Relaxed structures from a DFT study of a free-standing (011) film of 8 cation layers cut from polar orthorhombic (Pca21) HfO2; polar axis c, in-plane lattice relaxed, with areas as cut, with 1 × (OH⁻ added on the positive face and H⁺ added on the negative face) per 37 Å² cell

They can include metastable forms, forms that only their symmetry keeps from distorting, and reference structures, such as a clean host or a free molecule. Many lattices were held, and may come from another functional. Learned potentials proposed many of the starting structures, and made any amorphous part.

A film (2 H, 16 Hf and 33 O atoms), relaxed in r2SCAN+rVV10:
51
Lattice="5.2247 0 0 0 7.1084 0 0 0 29.8" pbc="T T F"
H 4.774 7.094 6.987
O 5.163 6.674 7.754
O 4.018 1.729 9.493
Hf 0.117 0.149 9.602
O 1.332 1.814 9.581
O 3.522 4.383 10.023
O 0.868 5.253 9.999
Hf 0.012 3.373 10.087
Hf 2.749 1.66 11.122
O 3.921 6.915 11.139
Hf 2.44 5.343 11.346
O 1.311 0.154 11.492
O 4.45 2.664 11.825
O 1.64 3.36 11.774
O 3.862 5.104 12.987
Hf 5.02 7.023 13.04
O 3.226 0.947 13.329
O 1.258 5.426 13.283
Hf 0.171 3.59 13.36
O 0.66 1.548 13.912
O 3.965 3.334 14.832
Hf 2.79 5.214 14.844
Hf 2.438 1.718 14.999
O 1.389 3.634 15.104
O 4.557 6.349 15.073
O 1.944 6.86 15.671
O 3.837 1.549 16.596
Hf 5.032 3.395 16.715
Hf 0.157 7.08 16.769
O 1.214 1.832 16.882
O 3.277 4.569 16.87
O 0.656 5.097 17.401
O 3.971 6.849 18.337
Hf 2.759 1.643 18.421
Hf 2.405 5.257 18.537
O 1.366 0.039 18.661
O 4.506 2.824 18.708
O 1.88 3.302 19.199
O 3.802 5.102 20.15
Hf 5.04 6.914 20.151
O 3.3 1 20.382
O 1.209 5.357 20.444
Hf 0.083 3.501 20.529
O 0.662 1.503 20.916
Hf 2.694 5.118 21.91
Hf 2.37 1.673 21.975
O 3.845 3.24 21.982
O 4.584 6.242 22.163
O 1.408 3.555 22.259
O 2.093 6.927 22.741
H 0.047 6.448 22.813

A film (2 H, 16 Hf and 33 O atoms), relaxed in r2SCAN+rVV10:
51
Lattice="5.2247 0 0 0 7.1084 0 0 0 29.7" pbc="T T F"
H 0.319 6.131 6.997
O 5.205 6.765 7.627
O 4.033 1.726 9.399
Hf 0.139 0.148 9.489
O 1.352 1.814 9.476
O 3.54 4.379 9.911
O 0.888 5.236 9.872
Hf 0.026 3.358 9.993
Hf 2.761 1.648 11.016
O 3.927 6.903 11.028
Hf 2.451 5.332 11.23
O 1.308 0.14 11.366
O 4.453 2.657 11.728
O 1.646 3.353 11.667
O 3.87 5.095 12.878
Hf 5.025 7.013 12.928
O 3.228 0.932 13.219
O 1.267 5.422 13.173
Hf 0.179 3.584 13.256
O 0.667 1.538 13.801
O 3.971 3.324 14.725
Hf 2.796 5.206 14.734
Hf 2.444 1.707 14.89
O 1.396 3.625 14.997
O 4.563 6.34 14.964
O 1.95 6.851 15.564
O 3.842 1.54 16.488
Hf 5.037 3.386 16.608
Hf 0.162 7.07 16.66
O 1.219 1.822 16.773
O 3.283 4.562 16.762
O 0.662 5.088 17.294
O 3.977 6.842 18.229
Hf 2.764 1.634 18.313
Hf 2.411 5.249 18.429
O 1.371 0.03 18.554
O 4.512 2.815 18.6
O 1.886 3.293 19.091
O 3.809 5.094 20.041
Hf 5.046 6.906 20.043
O 3.306 0.991 20.275
O 1.215 5.349 20.337
Hf 0.09 3.493 20.421
O 0.668 1.495 20.809
Hf 2.7 5.11 21.802
Hf 2.375 1.664 21.868
O 3.85 3.232 21.871
O 4.59 6.235 22.055
O 1.415 3.547 22.153
O 2.099 6.918 22.635
H 0.055 6.439 22.703

A film (2 H, 16 Hf and 33 O atoms), relaxed in r2SCAN+rVV10:
51
Lattice="5.2247 0 0 0 7.1084 0 0 0 29.9" pbc="T T F"
H 4.781 7.105 7.01
O 5.17 6.684 7.776
O 4.021 1.736 9.517
Hf 0.12 0.155 9.626
O 1.334 1.821 9.605
O 3.525 4.391 10.048
O 0.871 5.26 10.023
Hf 0.014 3.381 10.112
Hf 2.751 1.667 11.145
O 3.924 6.922 11.164
Hf 2.443 5.351 11.37
O 1.313 0.161 11.516
O 1.64 3.367 11.797
O 4.45 2.673 11.85
O 3.865 5.113 13.013
Hf 5.024 7.028 13.068
O 1.262 5.434 13.308
O 3.228 0.948 13.355
Hf 0.173 3.598 13.384
O 0.662 1.557 13.932
O 3.964 3.34 14.856
Hf 2.794 5.225 14.871
Hf 2.437 1.723 15.02
O 1.389 3.643 15.13
O 4.561 6.353 15.106
O 1.941 6.866 15.701
O 3.842 1.546 16.611
Hf 5.035 3.4 16.731
Hf 0.157 7.085 16.815
O 1.219 1.839 16.901
O 3.283 4.581 16.899
O 0.657 5.098 17.432
Hf 2.764 1.64 18.426
O 3.967 6.865 18.392
Hf 2.405 5.289 18.554
O 1.372 0.045 18.687
O 4.536 2.796 18.715
O 1.895 3.321 19.214
O 3.861 5.029 20.11
Hf 5.004 6.913 20.259
O 3.303 1.076 20.393
Hf 0.166 3.48 20.498
O 1.249 5.383 20.528
O 0.724 1.494 20.955
Hf 2.845 5.081 21.89
Hf 2.434 1.714 22.013
O 3.922 3.258 22.011
O 4.371 6.414 22.166
O 1.48 3.503 22.272
H 0.907 6.789 22.89
O 1.885 6.916 22.861

A film (2 H, 16 Hf and 33 O atoms), relaxed in r2SCAN+rVV10 with the lattice free:
51
Lattice="5.2595 -0.0058 0 -0.0079 6.9469 0 0 0 29.8" pbc="T T F"
H 0.298 5.935 6.996
O 5.207 6.549 7.633
O 4.069 1.687 9.375
O 1.368 1.79 9.45
Hf 0.14 0.134 9.484
O 0.901 5.116 9.893
Hf 0.028 3.275 10.038
O 3.529 4.203 10.017
Hf 2.782 1.645 10.992
O 3.937 6.748 11.032
Hf 2.446 5.234 11.299
O 1.308 0.175 11.378
O 1.636 3.267 11.723
O 4.524 2.497 11.782
O 3.892 4.971 12.903
Hf 5.035 6.884 12.946
O 1.272 5.329 13.204
O 3.22 0.86 13.299
Hf 0.172 3.503 13.313
O 0.668 1.498 13.891
O 3.985 3.246 14.772
Hf 2.819 5.106 14.777
Hf 2.455 1.673 14.965
O 4.61 6.168 15.024
O 1.388 3.574 15.05
O 1.955 6.686 15.662
O 3.865 1.498 16.554
Hf 5.053 3.313 16.668
Hf 0.154 6.907 16.735
O 1.232 1.805 16.845
O 3.281 4.443 16.838
O 0.662 4.966 17.404
O 3.996 6.681 18.306
Hf 2.792 1.601 18.391
Hf 2.427 5.128 18.524
O 1.375 0.047 18.636
O 4.555 2.741 18.691
O 1.897 3.21 19.216
O 3.829 4.969 20.137
Hf 5.067 6.754 20.123
O 3.313 0.956 20.369
O 1.228 5.251 20.447
Hf 0.091 3.417 20.534
O 0.677 1.452 20.94
Hf 2.726 5.009 21.913
Hf 2.406 1.629 21.983
O 3.887 3.16 22.002
O 4.616 6.109 22.15
O 1.428 3.475 22.278
H 0.042 6.312 22.804
O 2.121 6.761 22.802
